Relaxed structures: P63/mmc Co(0001) on P63/mmc Al5C3N(0001)

7 cells of Co(0001) on 4 of Al5C3N(0001), with [1-540] along [11-20]; the film is strained by +1.8% and +1.8% in the plane and −2.0% along its normal. The learned potential PET-MAD placed the film on the substrate, for up to three pairs of terminations. DFT then relaxed up to 6 Å on each side of the interface, with the rest of the substrate held and the rest of the film rigid, and the same atoms of each slab alone.

The interface (Al40C24Co42N8), relaxed in r2SCAN+rVV10:
114
Lattice="6.6445 0 0 -3.3223 5.7543 0 0 0 44.8" pbc="T T F"
N -1.659 2.874 7.09
N 1.663 2.874 7.09
N -3.32 5.751 7.09
N 0.002 5.751 7.09
Al 1.663 0.956 7.23
Al 4.985 0.956 7.23
Al 0.001 3.833 7.23
Al 3.324 3.833 7.23
Al 1.662 2.873 9.121
Al 4.985 2.873 9.121
Al 0.001 5.75 9.121
Al 3.324 5.75 9.121
C 1.663 0.955 9.441
C 4.985 0.955 9.441
C 0.002 3.832 9.441
C 3.324 3.832 9.441
Al 1.661 0.959 11.353
Al 4.984 0.959 11.353
Al 0 3.836 11.353
Al 3.322 3.836 11.353
C 0 0 12.343
C 3.322 0 12.343
C -1.661 2.877 12.343
C 1.661 2.877 12.343
Al 0 1.918 13.334
Al 3.322 1.918 13.334
Al -1.661 4.795 13.334
Al 1.661 4.795 13.334
C 0 1.918 15.25
C 3.322 1.918 15.25
C -1.661 4.795 15.25
C 1.661 4.795 15.25
Al 0 0 15.542
Al 3.322 0 15.542
Al -1.661 2.877 15.542
Al 1.661 2.877 15.542
N 0 0 17.532
N 3.322 0 17.532
Al 0 1.918 17.532
Al 3.322 1.918 17.532
N -1.661 2.877 17.532
N 1.661 2.877 17.532
Al -1.661 4.795 17.532
Al 1.661 4.795 17.532
Al 0 0 19.522
Al 3.322 0 19.522
Al -1.661 2.877 19.522
Al 1.661 2.877 19.522
C 0 1.918 19.814
C 3.322 1.918 19.814
C -1.661 4.795 19.814
C 1.661 4.795 19.814
Al 0 1.917 21.718
Al 3.319 1.907 21.722
Al -1.652 4.799 21.721
Al 1.652 4.801 21.722
C 0.002 0.006 22.703
C -1.656 2.87 22.699
C 1.652 2.873 22.703
C -0.001 5.753 22.721
Al 1.652 0.955 23.716
Al 4.987 0.967 23.71
Al 0.003 3.826 23.712
Al 3.322 3.834 23.653
C 3.322 3.831 25.524
C 4.978 0.972 25.642
C 0.015 3.826 25.646
C 1.649 0.941 25.651
Al -1.679 2.921 25.888
Al 1.712 2.863 25.887
Al 0.001 5.748 25.885
Al 3.284 5.711 25.89
Co 3.32 3.797 27.768
Co 2.737 1.349 27.938
Co -0.919 4.514 27.935
Co 1.479 5.482 27.961
Co 0.591 0.535 28.11
Co 5.186 1.996 28.073
Co 0.841 3.034 28.102
Co 3.761 2.433 29.864
Co 1.926 4.069 29.877
Co -2.384 4.836 29.88
Co -0.013 5.701 29.853
Co 5.709 0.742 29.958
Co 1.436 1.625 29.966
Co -0.527 3.227 29.952
Co 0.471 0.488 31.935
Co 2.858 1.309 31.926
Co 5.208 2.132 31.934
Co 0.937 2.963 31.935
Co 3.314 3.778 31.939
Co -0.961 4.618 31.925
Co 1.403 5.41 31.923
Co 5.687 0.765 33.881
Co 1.416 1.587 33.881
Co 3.789 2.409 33.881
Co -0.483 3.231 33.881
Co 1.89 4.053 33.881
Co -2.381 4.875 33.881
Co -0.008 5.697 33.881
Co 0.466 0.49 35.842
Co 2.839 1.313 35.842
Co 5.212 2.135 35.842
Co 0.941 2.957 35.842
Co 3.314 3.779 35.842
Co -0.958 4.601 35.842
Co 1.416 5.423 35.842
Co 5.687 0.765 37.803
Co 1.416 1.587 37.803
Co 3.789 2.409 37.803
Co -0.483 3.231 37.803
Co 1.89 4.053 37.803
Co -2.381 4.875 37.803
Co -0.008 5.697 37.803

The strained slab of P63/mmc Co(0001) alone (Co42), relaxed in r2SCAN+rVV10:
42
Lattice="6.6445 0 0 -3.3223 5.7543 0 0 0 23.04" pbc="T T F"
Co 0.463 0.487 6.62
Co 2.836 1.309 6.62
Co 5.209 2.131 6.62
Co 0.938 2.953 6.62
Co 3.311 3.775 6.62
Co -0.961 4.597 6.62
Co 1.412 5.419 6.62
Co 5.689 0.765 8.518
Co 1.417 1.587 8.518
Co 3.79 2.409 8.518
Co -0.481 3.231 8.518
Co 1.892 4.053 8.518
Co -2.38 4.875 8.518
Co -0.007 5.697 8.518
Co 0.461 0.487 10.556
Co 2.834 1.309 10.556
Co 5.207 2.131 10.556
Co 0.935 2.953 10.556
Co 3.308 3.775 10.556
Co -0.963 4.597 10.556
Co 1.41 5.419 10.556
Co 5.688 0.764 12.5
Co 1.416 1.586 12.5
Co 3.789 2.408 12.5
Co -0.482 3.23 12.5
Co 1.891 4.052 12.5
Co -2.381 4.874 12.5
Co -0.008 5.696 12.5
Co 0.467 0.489 14.462
Co 2.84 1.312 14.462
Co 5.213 2.134 14.462
Co 0.942 2.956 14.462
Co 3.315 3.778 14.462
Co -0.957 4.6 14.462
Co 1.416 5.422 14.462
Co 5.688 0.764 16.423
Co 1.416 1.586 16.423
Co 3.789 2.408 16.423
Co -0.482 3.23 16.423
Co 1.891 4.052 16.423
Co -2.381 4.874 16.423
Co -0.008 5.696 16.423

The interface (Al40C24Co42N8), relaxed in r2SCAN+rVV10:
114
Lattice="6.6445 0 0 -3.3223 5.7543 0 0 0 44.8" pbc="T T F"
Al 1.66 2.876 7.056
Al 4.983 2.876 7.056
Al -0.001 5.753 7.056
Al 3.322 5.753 7.056
C 0 1.917 7.299
C 3.322 1.917 7.299
C -1.662 4.794 7.299
C 1.661 4.794 7.299
Al 0.003 1.916 9.241
Al 3.326 1.916 9.241
Al -1.658 4.793 9.241
Al 1.665 4.793 9.241
C -1.66 2.875 10.248
C 1.662 2.875 10.248
C -3.322 5.753 10.248
C 0.001 5.753 10.248
Al 1.661 0.958 11.233
Al 4.984 0.958 11.233
Al 0 3.835 11.233
Al 3.323 3.835 11.233
C 1.661 0.959 13.146
C 4.983 0.959 13.146
C 0 3.836 13.146
C 3.322 3.836 13.146
Al 0 0 13.438
Al 3.322 0 13.438
Al -1.661 2.877 13.438
Al 1.661 2.877 13.438
N 0 0 15.429
N 3.322 0 15.429
Al 1.661 0.959 15.429
Al 4.983 0.959 15.429
N -1.661 2.877 15.429
N 1.661 2.877 15.429
Al 0 3.836 15.429
Al 3.322 3.836 15.429
Al 0 0 17.419
Al 3.322 0 17.419
Al -1.661 2.877 17.419
Al 1.661 2.877 17.419
C 1.661 0.959 17.711
C 4.983 0.959 17.711
C 0 3.836 17.711
C 3.322 3.836 17.711
Al 1.661 0.959 19.627
Al 4.983 0.959 19.627
Al 0 3.836 19.627
Al 3.322 3.836 19.627
C 0 0 20.618
C 3.322 0 20.618
C -1.661 2.877 20.618
C 1.661 2.877 20.618
Al -0.003 1.919 21.603
Al 3.323 1.927 21.603
Al -1.656 4.795 21.601
Al 1.662 4.798 21.606
C -0.006 1.918 23.512
C 3.321 1.941 23.51
C -1.646 4.801 23.507
C 1.663 4.805 23.518
Al 0.02 0.002 23.802
Al 3.321 0.027 23.799
Al -1.659 2.888 23.811
Al 1.65 2.877 23.803
Al 1.663 4.815 25.684
N 3.337 0.03 25.789
Al 0.001 1.914 25.776
Al 3.31 1.937 25.772
N -1.658 2.89 25.825
N 1.644 2.897 25.806
Al -1.64 4.814 25.776
N -3.312 5.746 25.798
Co 3.13 0.476 27.97
Co 1.282 2.343 28.006
Co -2.746 5.583 27.994
Co -0.746 3.848 28.142
Co 5.44 1.445 28.18
Co 3.602 3.074 28.171
Co 1.658 4.691 28.336
Co 1.665 0.879 29.897
Co 4.011 1.67 30.025
Co -0.198 2.527 30.023
Co -2.147 4.21 30.018
Co 5.968 0.08 30.081
Co 2.146 3.297 30.09
Co 0.193 5.012 30.072
Co 3.076 0.619 32.061
Co 5.443 1.436 32.056
Co 1.18 2.238 32.061
Co 3.572 3.088 32.058
Co -0.708 3.882 32.055
Co 1.658 4.721 32.059
Co -2.597 5.545 32.061
Co 5.933 0.062 34.008
Co 1.661 0.884 34.008
Co 4.035 1.706 34.008
Co -0.237 2.528 34.008
Co 2.136 3.35 34.008
Co -2.135 4.172 34.008
Co 0.238 4.994 34.008
Co 3.085 0.61 35.969
Co 5.458 1.432 35.969
Co 1.187 2.254 35.969
Co 3.56 3.076 35.969
Co -0.712 3.898 35.969
Co 1.661 4.72 35.969
Co -2.61 5.542 35.969
Co 5.933 0.062 37.93
Co 1.661 0.884 37.93
Co 4.035 1.706 37.93
Co -0.237 2.528 37.93
Co 2.136 3.35 37.93
Co -2.135 4.172 37.93
Co 0.238 4.994 37.93
